Relaxed crystal structures

HfIn14Sb15 (I-4), relaxed in r2SCAN+rVV10:
{"group": "I-4", "cell": {"a": 10.305, "c": 19.634}, "sites": [["Hf", "2a", 0, 0, 0], ["In", "4e", 0, 0, 0.3334], ["In", "8g", 0.4006, 0.2001, -0.0002], ["In", "8g", 0.3003, 0.9002, 0.1668], ["In", "8g", 0.3005, 0.899, 0.833], ["Sb", "8g", 0.1984, 0.0993, 0.0827], ["Sb", "8g", 0.2001, 0.1, 0.4166], ["Sb", "8g", 0.1996, 0.0995, 0.7502], ["Sb", "2d", 0, 0.5, 0.75], ["Sb", "4f", 0, 0.5, 0.4164]]}

IrIn15Sb16 (I-4m2), relaxed in r2SCAN+rVV10:
{"group": "I-4m2", "cell": {"a": 9.217, "c": 25.642}, "sites": [["Ir", "2a", 0, 0, 0], ["In", "2b", 0, 0, 0.5], ["In", "2c", 0, 0.5, 0.25], ["In", "2d", 0, 0.5, 0.75], ["In", "4e", 0, 0, 0.254], ["In", "4f", 0, 0.5, -0.001], ["In", "16j", 0.2455, 0.2442, 0.1227], ["Sb", "8i", 0.2294, 0, 0.0547], ["Sb", "8i", 0.2552, 0, 0.3156], ["Sb", "8i", 0.2516, 0, 0.5626], ["Sb", "8i", 0.2465, 0, 0.8117]]}

IrIn20Sb19 (I-4), relaxed in r2SCAN+rVV10:
{"group": "I-4", "cell": {"a": 14.509, "c": 12.985}, "sites": [["Ir", "2a", 0, 0, 0], ["Sb", "2b", 0, 0, 0.5], ["Sb", "2c", 0, 0.5, 0.25], ["Sb", "2d", 0, 0.5, 0.75], ["Sb", "8g", 0.2975, 0.1021, 0.0002], ["Sb", "8g", 0.401, 0.8007, 0.0002], ["Sb", "8g", 0.1978, 0.9017, 0.2465], ["Sb", "8g", 0.0985, 0.1978, 0.2461], ["In", "8g", 0.1396, 0.0471, 0.1145], ["In", "8g", 0.4488, 0.1511, 0.1268], ["In", "8g", 0.048, 0.3499, 0.1239], ["In", "8g", 0.2522, 0.7493, 0.1279], ["In", "8g", 0.3496, 0.4498, 0.1255]]}

IrIn16Sb16 (I-43m), relaxed in r2SCAN+rVV10:
{"group": "I-43m", "cell": {"a": 13.052}, "sites": [["Ir", "2a", 0, 0, 0], ["In", "8c", 0.1249, 0.1249, 0.1249], ["In", "24g", 0.3746, 0.3746, 0.1252], ["Sb", "12e", 0.2489, 0, 0], ["Sb", "8c", 0.2494, 0.2494, 0.2494], ["Sb", "12d", 0.25, 0.5, 0]]}

IrIn31Sb32 (C2), relaxed in r2SCAN+rVV10:
{"group": "C2", "cell": {"a": 26.07, "b": 12.952, "c": 14.563, "beta": 116.52}, "sites": [["Ir", "2a", 0, -0.0017, 0], ["In", "2a", 0, 0.5, 0], ["In", "2b", 0, 0.2516, 0.5], ["In", "2b", 0, 0.7487, 0.5], ["In", "4c", 0.2516, 0, -0.0007], ["In", "4c", 0.1873, -0.0006, 0.2497], ["In", "4c", 0.4376, 0.0003, 0.2491], ["In", "4c", 0.6871, -0.0004, 0.2493], ["In", "4c", 0.9377, 0.0007, 0.2485], ["In", "4c", 0.1246, 0, 0.5005], ["In", "4c", 0.3757, 0, 0.5037], ["In", "4c", 0.123, 0.2437, -0.0007], ["In", "4c", 0.3764, 0.2562, -0.001], ["In", "4c", 0.0609, 0.244, 0.2453], ["In", "4c", 0.3127, 0.2491, 0.2506], ["In", "4c", 0.5619, 0.2559, 0.2454], ["In", "4c", 0.8127, 0.2509, 0.2501], ["In", "4c", 0.2501, 0.2499, 0.5003], ["Sb", "4c", 0.2193, 0.1235, 0.1248], ["Sb", "4c", 0.4687, 0.1275, 0.1241], ["Sb", "4c", 0.7174, 0.1283, 0.125], ["Sb", "4c", 0.9712, 0.1094, 0.1141], ["Sb", "4c", 0.1563, 0.1246, 0.3752], ["Sb", "4c", 0.4063, 0.1232, 0.3758], ["Sb", "4c", 0.6552, 0.1278, 0.3717], ["Sb", "4c", 0.9066, 0.126, 0.3742], ["Sb", "4c", 0.0934, 0.3731, 0.1243], ["Sb", "4c", 0.3432, 0.376, 0.1254], ["Sb", "4c", 0.5871, 0.3909, 0.1157], ["Sb", "4c", 0.8451, 0.3727, 0.124], ["Sb", "4c", 0.0309, 0.3727, 0.3716], ["Sb", "4c", 0.2812, 0.3752, 0.3748], ["Sb", "4c", 0.531, 0.375, 0.3749], ["Sb", "4c", 0.7816, 0.3757, 0.3759]]}

IrIn31Sb32 (Cm), relaxed in r2SCAN+rVV10:
{"group": "Cm", "cell": {"a": 30.424, "b": 9.236, "c": 15.907, "beta": 100.13}, "sites": [["Ir", "2a", -0.0028, 0, -0.0056], ["In", "2a", 0.1224, 0, 0.8762], ["In", "2a", 0.251, 0, 0.7526], ["In", "2a", 0.3751, 0, 0.6254], ["In", "2a", 0.4999, 0, 0.4993], ["In", "2a", 0.6251, 0, 0.3737], ["In", "2a", 0.7488, 0, 0.2466], ["In", "2a", 0.8769, 0, 0.1226], ["In", "2a", -0.0001, 0, 0.5004], ["In", "2a", 0.1246, 0, 0.3737], ["In", "2a", 0.2497, 0, 0.2494], ["In", "2a", 0.3753, 0, 0.1249], ["In", "2a", 0.4989, 0, -0.0025], ["In", "2a", 0.6247, 0, 0.8754], ["In", "2a", 0.7504, 0, 0.7508], ["In", "2a", 0.8752, 0, 0.6254], ["In", "4b", -0.0001, 0.2487, 0.7531], ["In", "4b", 0.1255, 0.2494, 0.6248], ["In", "4b", 0.2501, 0.2498, 0.4996], ["In", "4b", 0.3747, 0.2509, 0.3743], ["In", "4b", -0.0009, 0.2454, 0.2457], ["In", "4b", 0.1219, 0.245, 0.1213], ["In", "4b", 0.2496, 0.2498, 0], ["In", "4b", 0.3773, 0.2528, 0.8774], ["Sb", "4b", 0.9726, 0.2335, 0.9159], ["Sb", "4b", 0.0938, 0.2504, 0.7812], ["Sb", "4b", 0.2197, 0.2492, 0.6573], ["Sb", "4b", 0.3441, 0.2502, 0.5315], ["Sb", "4b", 0.9688, 0.2485, 0.4048], ["Sb", "4b", 0.0932, 0.25, 0.2804], ["Sb", "4b", 0.2168, 0.2474, 0.1548], ["Sb", "4b", 0.3438, 0.2497, 0.0315], ["Sb", "2a", 0.9691, 0, 0.6579], ["Sb", "2a", 0.094, 0, 0.5312], ["Sb", "2a", 0.2187, 0, 0.4062], ["Sb", "2a", 0.3437, 0, 0.2812], ["Sb", "2a", 0.4691, 0, 0.1556], ["Sb", "2a", 0.5929, 0, 0.0311], ["Sb", "2a", 0.7188, 0, 0.9067], ["Sb", "2a", 0.8447, 0, 0.7825], ["Sb", "2a", 0.9723, 0, 0.139], ["Sb", "2a", 0.082, 0, 0.0263], ["Sb", "2a", 0.2172, 0, 0.9075], ["Sb", "2a", 0.3461, 0, 0.7844], ["Sb", "2a", 0.4691, 0, 0.6586], ["Sb", "2a", 0.5941, 0, 0.5312], ["Sb", "2a", 0.7192, 0, 0.4054], ["Sb", "2a", 0.8439, 0, 0.2786]]}

RuIn15Sb16 (I-4m2), relaxed in r2SCAN+rVV10:
{"group": "I-4m2", "cell": {"a": 9.196, "c": 25.718}, "sites": [["Ru", "2a", 0, 0, 0], ["In", "2b", 0, 0, 0.5], ["In", "2c", 0, 0.5, 0.25], ["In", "2d", 0, 0.5, 0.75], ["In", "4e", 0, 0, 0.2541], ["In", "4f", 0, 0.5, -0.0007], ["In", "16j", 0.2454, 0.2443, 0.1229], ["Sb", "8i", 0.2294, 0, 0.0553], ["Sb", "8i", 0.2552, 0, 0.3155], ["Sb", "8i", 0.2511, 0, 0.5628], ["Sb", "8i", 0.2466, 0, 0.8114]]}

NbIn7Sb8 (F-43m), relaxed in r2SCAN+rVV10:
{"group": "F-43m", "cell": {"a": 13.013}, "sites": [["Nb", "4a", 0, 0, 0], ["In", "4b", 0.5, 0.5, 0.5], ["In", "24g", 0.0003, 0.25, 0.25], ["Sb", "16e", 0.1229, 0.1229, 0.1229], ["Sb", "16e", 0.625, 0.625, 0.625]]}

IrIn31Sb32 (Cm), relaxed in r2SCAN:
{"group": "Cm", "cell": {"a": 30.595, "b": 9.284, "c": 15.996, "beta": 100.13}, "sites": [["Ir", "2a", -0.0026, 0, -0.0052], ["In", "2a", 0.1224, 0, 0.8762], ["In", "2a", 0.2509, 0, 0.7525], ["In", "2a", 0.3752, 0, 0.6256], ["In", "2a", 0.4999, 0, 0.4994], ["In", "2a", 0.6251, 0, 0.374], ["In", "2a", 0.7489, 0, 0.2468], ["In", "2a", 0.8768, 0, 0.1225], ["In", "2a", -0.0001, 0, 0.5002], ["In", "2a", 0.1247, 0, 0.3739], ["In", "2a", 0.2497, 0, 0.2494], ["In", "2a", 0.3753, 0, 0.125], ["In", "2a", 0.4989, 0, -0.0024], ["In", "2a", 0.6247, 0, 0.8753], ["In", "2a", 0.7504, 0, 0.7508], ["In", "2a", 0.8752, 0, 0.6253], ["In", "4b", 0, 0.2483, 0.7531], ["In", "4b", 0.1255, 0.2494, 0.6248], ["In", "4b", 0.2502, 0.2497, 0.4997], ["In", "4b", 0.3748, 0.2508, 0.3743], ["In", "4b", -0.0007, 0.2459, 0.2458], ["In", "4b", 0.122, 0.2455, 0.1216], ["In", "4b", 0.2495, 0.2499, 0], ["In", "4b", 0.3772, 0.253, 0.8775], ["Sb", "4b", 0.9726, 0.2327, 0.9161], ["Sb", "4b", 0.0938, 0.2504, 0.7812], ["Sb", "4b", 0.2197, 0.2493, 0.6572], ["Sb", "4b", 0.3441, 0.2501, 0.5315], ["Sb", "4b", 0.9689, 0.2486, 0.4047], ["Sb", "4b", 0.0933, 0.25, 0.2805], ["Sb", "4b", 0.2168, 0.2475, 0.1548], ["Sb", "4b", 0.3438, 0.2497, 0.0315], ["Sb", "2a", 0.9691, 0, 0.6577], ["Sb", "2a", 0.094, 0, 0.5312], ["Sb", "2a", 0.2187, 0, 0.4062], ["Sb", "2a", 0.3437, 0, 0.2812], ["Sb", "2a", 0.4691, 0, 0.1554], ["Sb", "2a", 0.5928, 0, 0.0309], ["Sb", "2a", 0.7188, 0, 0.9066], ["Sb", "2a", 0.8446, 0, 0.7823], ["Sb", "2a", 0.9723, 0, 0.139], ["Sb", "2a", 0.082, 0, 0.0266], ["Sb", "2a", 0.2173, 0, 0.9075], ["Sb", "2a", 0.346, 0, 0.7845], ["Sb", "2a", 0.4692, 0, 0.6589], ["Sb", "2a", 0.5941, 0, 0.5313], ["Sb", "2a", 0.7193, 0, 0.4056], ["Sb", "2a", 0.844, 0, 0.2787]]}

PtIn16Sb15 (I-4m2), relaxed in r2SCAN:
{"group": "I-4m2", "cell": {"a": 9.249, "c": 25.933}, "sites": [["Pt", "2a", 0, 0, 0], ["Sb", "2b", 0, 0, 0.5], ["Sb", "2c", 0, 0.5, 0.25], ["Sb", "2d", 0, 0.5, 0.75], ["Sb", "4e", 0, 0, 0.2527], ["Sb", "4f", 0, 0.5, 0.001], ["Sb", "16j", 0.2468, 0.245, 0.1234], ["In", "8i", 0.2374, 0, 0.0563], ["In", "8i", 0.2542, 0, 0.3147], ["In", "8i", 0.2503, 0, 0.5634], ["In", "8i", 0.2479, 0, 0.8119]]}

RhIn31Sb32 (Cm), relaxed in r2SCAN+rVV10:
{"group": "Cm", "cell": {"a": 30.719, "b": 9.164, "c": 15.852, "beta": 99.65}, "sites": [["Rh", "2a", 0.0847, 0, 0.0394], ["In", "2a", 0.1219, 0, 0.9063], ["In", "2a", 0.247, 0, 0.7516], ["In", "2a", 0.3753, 0, 0.625], ["In", "2a", 0.5008, 0, 0.4989], ["In", "2a", 0.6247, 0, 0.3707], ["In", "2a", 0.7506, 0, 0.2523], ["In", "2a", 0.8733, 0, 0.1229], ["In", "2a", 0.0011, 0, 0.5004], ["In", "2a", 0.1246, 0, 0.3751], ["In", "2a", 0.2519, 0, 0.2505], ["In", "2a", 0.376, 0, 0.1254], ["In", "2a", 0.5053, 0, 0.0041], ["In", "2a", 0.623, 0, 0.8765], ["In", "2a", 0.7491, 0, 0.7518], ["In", "2a", 0.8753, 0, 0.6242], ["In", "4b", 0.0024, 0.2485, 0.7499], ["In", "4b", 0.1247, 0.2491, 0.6291], ["In", "4b", 0.2502, 0.2485, 0.5003], ["In", "4b", 0.3767, 0.2504, 0.3751], ["In", "4b", 0.0028, 0.2496, 0.2472], ["In", "4b", 0.1283, 0.2165, 0.114], ["In", "4b", 0.2501, 0.2489, -0.0004], ["In", "4b", 0.3724, 0.2489, 0.8732], ["Sb", "4b", 0.9659, 0.2575, 0.9036], ["Sb", "4b", 0.0951, 0.2401, 0.7895], ["Sb", "4b", 0.218, 0.2509, 0.6566], ["Sb", "4b", 0.3438, 0.2498, 0.5306], ["Sb", "4b", 0.97, 0.2482, 0.4039], ["Sb", "4b", 0.0958, 0.2458, 0.2743], ["Sb", "4b", 0.2207, 0.2504, 0.1578], ["Sb", "4b", 0.3432, 0.2481, 0.031], ["Sb", "2a", 0.9686, 0, 0.6563], ["Sb", "2a", 0.0941, 0, 0.5329], ["Sb", "2a", 0.2184, 0, 0.4056], ["Sb", "2a", 0.345, 0, 0.2824], ["Sb", "2a", 0.4692, 0, 0.1557], ["Sb", "2a", 0.5982, 0, 0.0391], ["Sb", "2a", 0.7172, 0, 0.9075], ["Sb", "2a", 0.8426, 0, 0.7797], ["Sb", "2a", 0.9671, 0, 0.1517], ["Sb", "2a", 0.0018, 0, -0.0063], ["Sb", "2a", 0.2157, 0, 0.9087], ["Sb", "2a", 0.3409, 0, 0.7791], ["Sb", "2a", 0.469, 0, 0.6572], ["Sb", "2a", 0.594, 0, 0.5318], ["Sb", "2a", 0.7183, 0, 0.4078], ["Sb", "2a", 0.8442, 0, 0.2818]]}

PtIn32Sb31 (Cm), relaxed in r2SCAN+rVV10:
{"group": "Cm", "cell": {"a": 30.444, "b": 9.223, "c": 15.935, "beta": 100.06}, "sites": [["Pt", "2a", -0.0015, 0, -0.0024], ["Sb", "2a", 0.1229, 0, 0.876], ["Sb", "2a", 0.2506, 0, 0.752], ["Sb", "2a", 0.3748, 0, 0.625], ["Sb", "2a", 0.4995, 0, 0.4993], ["Sb", "2a", 0.6252, 0, 0.3748], ["Sb", "2a", 0.749, 0, 0.2473], ["Sb", "2a", 0.8765, 0, 0.1228], ["Sb", "2a", 0, 0, 0.5006], ["Sb", "2a", 0.1247, 0, 0.3745], ["Sb", "2a", 0.2497, 0, 0.2499], ["Sb", "2a", 0.3751, 0, 0.1243], ["Sb", "2a", 0.5001, 0, 0.001], ["Sb", "2a", 0.6244, 0, 0.8752], ["Sb", "2a", 0.7504, 0, 0.7506], ["Sb", "2a", 0.8751, 0, 0.6255], ["Sb", "4b", -0.0004, 0.2488, 0.7528], ["Sb", "4b", 0.1252, 0.25, 0.6252], ["Sb", "4b", 0.25, 0.25, 0.4999], ["Sb", "4b", 0.3745, 0.2504, 0.3742], ["Sb", "4b", -0.0003, 0.247, 0.2479], ["Sb", "4b", 0.123, 0.2462, 0.1232], ["Sb", "4b", 0.2497, 0.2502, -0.0004], ["Sb", "4b", 0.3772, 0.2522, 0.8767], ["In", "4b", 0.9722, 0.2392, 0.9144], ["In", "4b", 0.0934, 0.2501, 0.781], ["In", "4b", 0.2194, 0.2495, 0.6571], ["In", "4b", 0.3439, 0.2507, 0.5314], ["In", "4b", 0.9686, 0.2481, 0.4053], ["In", "4b", 0.0935, 0.2507, 0.2812], ["In", "4b", 0.2176, 0.2473, 0.1549], ["In", "4b", 0.3438, 0.2502, 0.0307], ["In", "2a", 0.9691, 0, 0.6575], ["In", "2a", 0.0941, 0, 0.5314], ["In", "2a", 0.2186, 0, 0.4064], ["In", "2a", 0.3438, 0, 0.2802], ["In", "2a", 0.4693, 0, 0.1574], ["In", "2a", 0.5937, 0, 0.0326], ["In", "2a", 0.7182, 0, 0.9061], ["In", "2a", 0.8443, 0, 0.7826], ["In", "2a", 0.9715, 0, 0.1457], ["In", "2a", 0.0861, 0, 0.0283], ["In", "2a", 0.2176, 0, 0.9074], ["In", "2a", 0.3457, 0, 0.7837], ["In", "2a", 0.4688, 0, 0.6582], ["In", "2a", 0.5937, 0, 0.5312], ["In", "2a", 0.7192, 0, 0.4056], ["In", "2a", 0.8439, 0, 0.279]]}
